Relaxed structures from a DFT study of the reaction O-H* + InMe3 → O-InMe2* + CH4 (first ligand exchange) on amorphous SiO2 with 4.1 OH per nm²

They can include metastable forms, forms that only their symmetry keeps from distorting, and reference structures, such as a clean host or a free molecule. Many lattices were held, and may come from another functional. Learned potentials proposed many of the starting structures, and made any amorphous part.

A slab (2 C, 17 H, 1 In, 60 O and 29 Si atoms), relaxed in r2SCAN+rVV10 with the first 34 atoms held:
109
Lattice="12.0481 0 0 -0.1842 12.0409 0 0 0 27.5" pbc="T T F"
H 6.495 8.504 6
H 1.397 2.37 6.221
H 5.891 4.253 6.189
H 11.44 11.547 6.235
O 0.269 11.591 6.618
O 0.771 2.226 6.933
O 8.161 3.645 7.092
H 10.633 4.226 7.212
Si 6.606 3.958 7.436
Si 6.571 8.685 7.449
Si 0.771 0.764 7.654
O 7.192 10.182 7.743
H 2.94 4.14 7.884
Si 9.444 3.98 8.027
O 5.941 2.668 8.148
O 7.549 7.546 8.092
O 5.076 8.57 8.086
O 2.237 0.405 8.21
O 6.488 5.182 8.481
O 9.145 0.083 8.704
O 11.695 0.874 8.784
O 9.067 5.368 8.81
O 3.884 10.753 8.875
O 9.703 2.679 8.951
Si 7.654 6.183 8.968
Si 7.948 10.878 9
Si 3.326 0.06 9.347
Si 10.2 1.178 9.301
Si 4.285 9.267 9.312
O 8.806 9.659 9.647
O 2.968 8.441 9.835
O 6.863 11.426 10.101
O 5.329 9.28 10.562
O 2.308 11.819 10.685
Si 3.017 4.297 9.33
O 3.005 5.893 9.466
O 4.469 1.166 9.659
Si 5.365 2.516 9.666
O 4.389 3.753 9.989
O 1.813 3.588 10.156
O 7.333 6.407 10.545
Si 2.846 7.023 10.58
O 6.539 2.623 10.791
O 10.366 1.096 10.9
Si 9.196 9.479 11.218
O 1.405 6.791 11.293
O 10.681 10.004 11.503
O 11.74 3.283 11.553
O 4.13 7.033 11.585
O 9.057 3.194 11.74
Si 1.308 3.314 11.673
O 9.01 7.962 11.714
Si 7.113 11.5 11.705
Si 10.46 2.37 11.905
Si 4.962 8.404 11.912
O 7.994 0.866 12.011
Si 7.629 2.436 11.979
Si 7.664 7.088 11.967
Si 2.011 0.286 12.141
O 8.168 10.356 12.105
O 1.961 1.919 12.223
O 0.332 11.795 12.372
O 6.411 7.998 12.481
O 1.706 4.575 12.649
O 5.865 11.374 12.729
Si 1.181 6.12 12.76
Si 11.433 10.579 12.812
O 3.987 9.267 12.863
O 7.948 6.087 13.207
O 2.764 11.625 13.267
O 10.708 1.842 13.403
O 11.713 6.136 13.359
O 0.247 9.324 13.356
O 7.155 2.777 13.482
O 1.966 7.174 13.731
O 10.374 11.223 13.883
H 5.389 4.769 13.972
Si 3.378 10.288 13.962
Si 1.175 8.463 14.376
Si 5.942 11.361 14.383
Si 10.308 0.695 14.468
Si 8.208 6.585 14.748
H 8.043 10.635 14.658
O 8.745 0.936 14.798
H 4.041 3.927 14.759
O 9.721 7.171 14.803
O 6.21 0.82 14.944
Si 7.418 1.909 14.87
C 4.759 4.744 14.863
H 4.212 5.685 14.948
Si 11.218 6.584 14.858
O 2.298 9.499 14.89
O 7.142 10.373 14.884
O 4.576 10.723 14.939
H 7.121 8.581 15.098
O 7.14 7.631 15.319
O 0.145 7.777 15.429
H 8.273 4.398 15.636
O 11.247 0.789 15.781
O 11.305 5.248 15.78
O 8.05 5.346 15.796
O 7.459 2.906 16.09
H 11.26 1.62 16.262
In 6.008 4.442 16.575
H 10.995 5.326 16.686
C 6.239 4.664 18.682
H 7.262 4.388 18.94
H 6.056 5.696 18.984
H 5.551 4.012 19.223

A slab (2 C, 17 H, 1 In, 60 O and 29 Si atoms), relaxed in r2SCAN+rVV10 with the first 34 atoms held:
109
Lattice="12.0481 0 0 -0.1842 12.0409 0 0 0 27.5" pbc="T T F"
H 6.495 8.504 6
H 1.397 2.37 6.221
H 5.891 4.253 6.189
H 11.44 11.547 6.235
O 0.269 11.591 6.618
O 0.771 2.226 6.933
O 8.161 3.645 7.092
H 10.633 4.226 7.212
Si 6.606 3.958 7.436
Si 6.571 8.685 7.449
Si 0.771 0.764 7.654
O 7.192 10.182 7.743
H 2.94 4.14 7.884
Si 9.444 3.98 8.027
O 5.941 2.668 8.148
O 7.549 7.546 8.092
O 5.076 8.57 8.086
O 2.237 0.405 8.21
O 6.488 5.182 8.481
O 9.145 0.083 8.704
O 11.695 0.874 8.784
O 9.067 5.368 8.81
O 3.884 10.753 8.875
O 9.703 2.679 8.951
Si 7.654 6.183 8.968
Si 7.948 10.878 9
Si 3.326 0.06 9.347
Si 10.2 1.178 9.301
Si 4.285 9.267 9.312
O 8.806 9.659 9.647
O 2.968 8.441 9.835
O 6.863 11.426 10.101
O 5.329 9.28 10.562
O 2.308 11.819 10.685
Si 3.017 4.296 9.33
O 3.013 5.893 9.459
O 4.471 1.165 9.66
Si 5.366 2.515 9.667
O 4.387 3.749 9.99
O 1.811 3.595 10.16
O 7.334 6.409 10.544
Si 2.851 7.02 10.573
O 6.539 2.624 10.794
O 10.36 1.092 10.901
Si 9.195 9.479 11.218
O 1.406 6.786 11.277
O 10.681 10.003 11.501
O 11.737 3.272 11.558
O 4.132 7.03 11.581
Si 1.304 3.312 11.675
O 9.009 7.963 11.717
Si 7.109 11.497 11.705
O 9.054 3.187 11.756
Si 10.457 2.359 11.914
Si 4.962 8.403 11.911
O 7.983 0.865 12.018
Si 7.622 2.436 11.989
Si 7.663 7.088 11.968
Si 2.012 0.284 12.141
O 8.17 10.359 12.106
O 1.96 1.918 12.226
O 0.335 11.79 12.37
O 6.41 8 12.481
O 1.69 4.574 12.655
Si 1.173 6.125 12.745
O 5.859 11.362 12.726
Si 11.433 10.576 12.811
O 3.978 9.261 12.856
O 7.941 6.084 13.206
O 11.707 6.156 13.344
O 2.763 11.623 13.269
O 10.71 1.827 13.411
O 0.237 9.316 13.36
O 7.142 2.778 13.491
O 1.968 7.169 13.72
O 10.382 11.224 13.885
H 5.334 4.824 14.018
Si 3.373 10.28 13.96
Si 1.172 8.453 14.371
Si 5.933 11.353 14.379
Si 10.286 0.688 14.477
H 4.126 3.737 14.725
H 8.036 10.638 14.657
O 8.721 0.923 14.788
Si 8.189 6.572 14.754
O 9.714 7.117 14.825
O 6.186 0.814 14.934
Si 7.396 1.901 14.874
C 4.71 4.644 14.896
Si 11.217 6.566 14.866
O 2.291 9.493 14.885
O 7.136 10.373 14.885
O 4.571 10.709 14.938
H 4.032 5.488 15.034
H 7.122 8.585 15.087
O 7.133 7.636 15.309
O 0.156 7.752 15.428
H 8.296 4.412 15.674
O 11.184 0.801 15.819
O 7.975 5.333 15.789
O 11.227 5.267 15.839
H 0.018 4.837 16.019
O 7.447 2.87 16.114
H 10.891 1.417 16.493
In 5.993 4.399 16.596
C 6.218 4.63 18.702
H 7.268 4.459 18.943
H 5.93 5.632 19.023
H 5.608 3.899 19.236

A slab (2 C, 17 H, 1 In, 60 O and 29 Si atoms), relaxed in r2SCAN+rVV10 with the first 34 atoms held:
109
Lattice="12.0481 0 0 -0.1842 12.0409 0 0 0 27.5" pbc="T T F"
H 6.495 8.504 6
H 1.397 2.37 6.221
H 5.891 4.253 6.189
H 11.44 11.547 6.235
O 0.269 11.591 6.618
O 0.771 2.226 6.933
O 8.161 3.645 7.092
H 10.633 4.226 7.212
Si 6.606 3.958 7.436
Si 6.571 8.685 7.449
Si 0.771 0.764 7.654
O 7.192 10.182 7.743
H 2.94 4.14 7.884
Si 9.444 3.98 8.027
O 5.941 2.668 8.148
O 7.549 7.546 8.092
O 5.076 8.57 8.086
O 2.237 0.405 8.21
O 6.488 5.182 8.481
O 9.145 0.083 8.704
O 11.695 0.874 8.784
O 9.067 5.368 8.81
O 3.884 10.753 8.875
O 9.703 2.679 8.951
Si 7.654 6.183 8.968
Si 7.948 10.878 9
Si 3.326 0.06 9.347
Si 10.2 1.178 9.301
Si 4.285 9.267 9.312
O 8.806 9.659 9.647
O 2.968 8.441 9.835
O 6.863 11.426 10.101
O 5.329 9.28 10.562
O 2.308 11.819 10.685
Si 3.023 4.296 9.328
O 3.021 5.893 9.45
O 4.47 1.165 9.66
Si 5.368 2.514 9.668
O 4.392 3.75 9.991
O 1.817 3.595 10.158
O 7.334 6.406 10.545
Si 2.854 7.017 10.567
O 6.539 2.619 10.798
O 10.361 1.092 10.901
Si 9.192 9.479 11.219
O 1.406 6.777 11.263
O 11.738 3.277 11.544
O 10.675 10.008 11.513
O 4.133 7.027 11.577
Si 1.305 3.311 11.67
O 9.008 7.962 11.714
Si 7.106 11.498 11.705
O 9.053 3.187 11.751
Si 10.458 2.366 11.906
Si 4.961 8.4 11.909
O 7.984 0.862 12.023
Si 7.623 2.435 11.994
Si 7.663 7.086 11.968
Si 2.009 0.279 12.142
O 8.162 10.355 12.106
O 1.954 1.915 12.224
O 0.331 11.786 12.379
O 6.408 7.996 12.48
O 1.69 4.571 12.653
Si 1.172 6.123 12.734
O 5.851 11.362 12.718
Si 11.419 10.583 12.828
O 3.977 9.256 12.856
O 7.947 6.089 13.209
O 11.705 6.149 13.329
O 2.76 11.617 13.269
O 10.72 1.844 13.404
O 0.212 9.322 13.391
O 7.152 2.779 13.498
O 1.963 7.176 13.701
O 10.363 11.243 13.893
H 5.381 4.817 13.999
Si 3.37 10.273 13.96
Si 1.164 8.444 14.375
Si 5.93 11.351 14.372
Si 10.289 0.722 14.477
H 8.031 10.608 14.575
H 4.082 3.867 14.736
O 8.725 0.928 14.803
Si 8.2 6.588 14.754
Si 11.206 6.552 14.849
O 9.72 7.155 14.81
O 6.189 0.809 14.929
Si 7.394 1.904 14.887
C 4.747 4.722 14.882
O 2.287 9.485 14.885
O 7.141 10.371 14.867
O 4.571 10.704 14.935
H 4.146 5.627 14.994
H 7.114 8.588 15.086
O 7.133 7.64 15.311
O 0.16 7.719 15.429
H 8.377 4.455 15.693
O 11.228 0.981 15.772
H 11.863 4.59 15.767
O 11.154 5.236 15.791
O 8.002 5.351 15.796
O 7.42 2.865 16.13
H 10.943 0.641 16.622
In 6.011 4.426 16.587
C 6.202 4.701 18.694
H 6.357 5.76 18.908
H 7.068 4.134 19.037
H 5.314 4.362 19.228

A slab (2 C, 17 H, 1 In, 60 O and 29 Si atoms), relaxed in r2SCAN+rVV10 with the first 34 atoms held:
109
Lattice="12.0481 0 0 -0.1842 12.0409 0 0 0 27.5" pbc="T T F"
H 6.495 8.504 6
H 1.397 2.37 6.221
H 5.891 4.253 6.189
H 11.44 11.547 6.236
O 0.269 11.59 6.618
O 0.771 2.226 6.933
O 8.161 3.645 7.092
H 10.634 4.226 7.212
Si 6.606 3.958 7.436
Si 6.571 8.685 7.449
Si 0.771 0.764 7.654
O 7.192 10.182 7.744
H 2.94 4.14 7.884
Si 9.444 3.98 8.027
O 5.941 2.668 8.148
O 7.549 7.546 8.092
O 5.076 8.57 8.086
O 2.237 0.405 8.21
O 6.488 5.182 8.481
O 9.145 0.083 8.704
O 11.695 0.874 8.784
O 9.067 5.368 8.81
O 3.884 10.753 8.875
O 9.703 2.679 8.951
Si 7.654 6.183 8.968
Si 7.948 10.878 9
Si 3.326 0.06 9.346
Si 10.2 1.178 9.301
Si 4.285 9.267 9.312
O 8.806 9.659 9.647
O 2.968 8.441 9.835
O 6.863 11.426 10.101
O 5.329 9.28 10.562
O 2.308 11.819 10.685
Si 3.021 4.293 9.324
O 3.02 5.889 9.448
O 4.471 1.163 9.662
Si 5.364 2.515 9.667
O 4.387 3.749 9.992
O 1.814 3.57 10.135
O 7.315 6.416 10.534
Si 2.854 7.015 10.563
O 6.532 2.622 10.8
O 10.354 1.101 10.904
O 1.404 6.779 11.249
Si 9.185 9.47 11.221
O 11.733 3.29 11.531
O 10.665 10 11.531
O 4.136 7.023 11.571
Si 1.304 3.307 11.652
O 8.992 7.957 11.71
Si 7.101 11.497 11.706
O 9.039 3.191 11.772
Si 10.454 2.385 11.895
Si 4.96 8.395 11.91
O 7.975 0.866 12.028
Si 7.608 2.438 12
Si 7.651 7.073 11.968
Si 2.002 0.268 12.142
O 8.165 10.36 12.113
O 1.934 1.905 12.219
O 0.326 11.77 12.378
O 6.405 7.994 12.494
O 1.713 4.567 12.615
Si 1.172 6.112 12.717
O 5.854 11.353 12.728
Si 11.424 10.563 12.84
O 3.972 9.254 12.85
O 7.933 6.034 13.163
O 11.711 6.131 13.294
O 2.743 11.603 13.276
O 10.733 1.859 13.398
O 0.201 9.305 13.415
O 7.112 2.764 13.506
O 1.971 7.16 13.683
O 10.386 11.25 13.921
Si 3.352 10.253 13.964
Si 10.269 0.729 14.441
Si 1.155 8.401 14.383
H 7.973 10.39 14.428
Si 5.928 11.298 14.382
Si 8.275 6.446 14.719
O 9.734 7.175 14.705
O 8.717 0.942 14.784
H 1.748 2.64 14.761
Si 11.199 6.486 14.834
Si 7.357 1.872 14.865
O 2.276 9.455 14.887
O 7.116 10.29 14.862
O 4.551 10.687 14.941
O 6.199 0.751 14.965
H 7.029 8.301 15.128
O 7.139 7.371 15.377
O 0.166 7.653 15.428
H 2.34 4.153 15.475
O 8.425 5.096 15.619
C 1.879 3.189 15.694
O 11.106 5.17 15.727
O 11.169 1.071 15.78
H 9.384 4.961 15.829
H 7.628 3.726 16.035
O 7.343 2.79 16.167
H 2.534 2.614 16.35
H 10.853 0.682 16.602
In -0.026 3.464 16.595
H 9.642 2.961 17.744
C 10.626 3.154 18.18
H 10.906 2.32 18.825
H 10.564 4.061 18.783

A slab (2 C, 17 H, 1 In, 60 O and 29 Si atoms), relaxed in r2SCAN+rVV10 with the first 34 atoms held:
109
Lattice="12.0481 0 0 -0.1842 12.0409 0 0 0 27.5" pbc="T T F"
H 6.495 8.504 6
H 1.397 2.37 6.221
H 5.891 4.253 6.189
H 11.44 11.547 6.236
O 0.269 11.59 6.618
O 0.771 2.226 6.933
O 8.161 3.645 7.092
H 10.634 4.226 7.212
Si 6.606 3.958 7.436
Si 6.571 8.685 7.449
Si 0.771 0.764 7.654
O 7.192 10.182 7.744
H 2.94 4.14 7.884
Si 9.444 3.98 8.027
O 5.941 2.668 8.148
O 7.549 7.546 8.092
O 5.076 8.57 8.086
O 2.237 0.405 8.21
O 6.488 5.182 8.481
O 9.145 0.083 8.704
O 11.695 0.874 8.784
O 9.067 5.368 8.81
O 3.884 10.753 8.875
O 9.703 2.679 8.951
Si 7.654 6.183 8.968
Si 7.948 10.878 9
Si 3.326 0.06 9.346
Si 10.2 1.178 9.301
Si 4.285 9.267 9.312
O 8.806 9.659 9.647
O 2.968 8.441 9.835
O 6.863 11.426 10.101
O 5.329 9.28 10.562
O 2.308 11.819 10.685
Si 3.014 4.295 9.331
O 3.001 5.891 9.471
O 4.471 1.165 9.662
Si 5.365 2.518 9.668
O 4.387 3.753 9.988
O 1.813 3.58 10.155
O 7.312 6.417 10.533
Si 2.845 7.023 10.582
O 6.533 2.627 10.803
O 10.365 1.098 10.9
Si 9.198 9.473 11.215
O 1.407 6.792 11.3
O 10.688 9.986 11.499
O 11.739 3.284 11.556
O 4.132 7.034 11.586
Si 1.308 3.31 11.674
O 9.005 7.955 11.699
Si 7.118 11.497 11.706
O 9.056 3.191 11.761
Si 10.463 2.367 11.911
Si 4.965 8.403 11.913
O 7.998 0.865 12.003
Si 7.628 2.433 11.986
Si 7.659 7.085 11.955
Si 2.01 0.28 12.142
O 8.175 10.355 12.107
O 1.953 1.912 12.226
O 0.335 11.778 12.368
O 6.412 7.999 12.491
O 1.714 4.569 12.645
O 5.883 11.378 12.75
Si 1.185 6.113 12.767
Si 11.445 10.553 12.808
O 3.996 9.267 12.868
O 7.939 6.051 13.158
O 0.262 9.3 13.348
O 2.764 11.621 13.268
O 10.722 1.824 13.401
O 11.728 6.13 13.376
O 7.147 2.745 13.5
O 1.988 7.16 13.735
O 10.39 11.194 13.883
Si 3.373 10.283 13.966
H 5.418 4.806 14.205
Si 1.182 8.44 14.379
Si 5.952 11.325 14.402
Si 10.333 0.668 14.461
H 8.019 10.477 14.606
Si 8.268 6.472 14.709
O 9.705 7.236 14.691
O 8.765 0.899 14.781
Si 7.439 1.859 14.858
H 4.161 5.872 14.883
Si 11.182 6.597 14.862
O 2.299 9.487 14.892
O 7.115 10.283 14.886
O 4.568 10.72 14.948
O 6.25 0.771 15.007
C 4.831 5.037 15.095
H 7.023 8.418 15.113
O 7.116 7.47 15.333
H 4.241 4.162 15.372
O 0.154 7.751 15.429
O 8.211 5.242 15.72
O 11.27 0.772 15.773
H 7.912 3.735 15.898
O 11.12 5.333 15.868
O 7.489 2.85 16.115
H 10.21 5.09 16.11
H 11.361 1.626 16.202
In 6.194 5.564 16.642
C 6.725 6.033 18.647
H 7.73 5.649 18.825
H 6.731 7.119 18.76
H 6.031 5.601 19.367
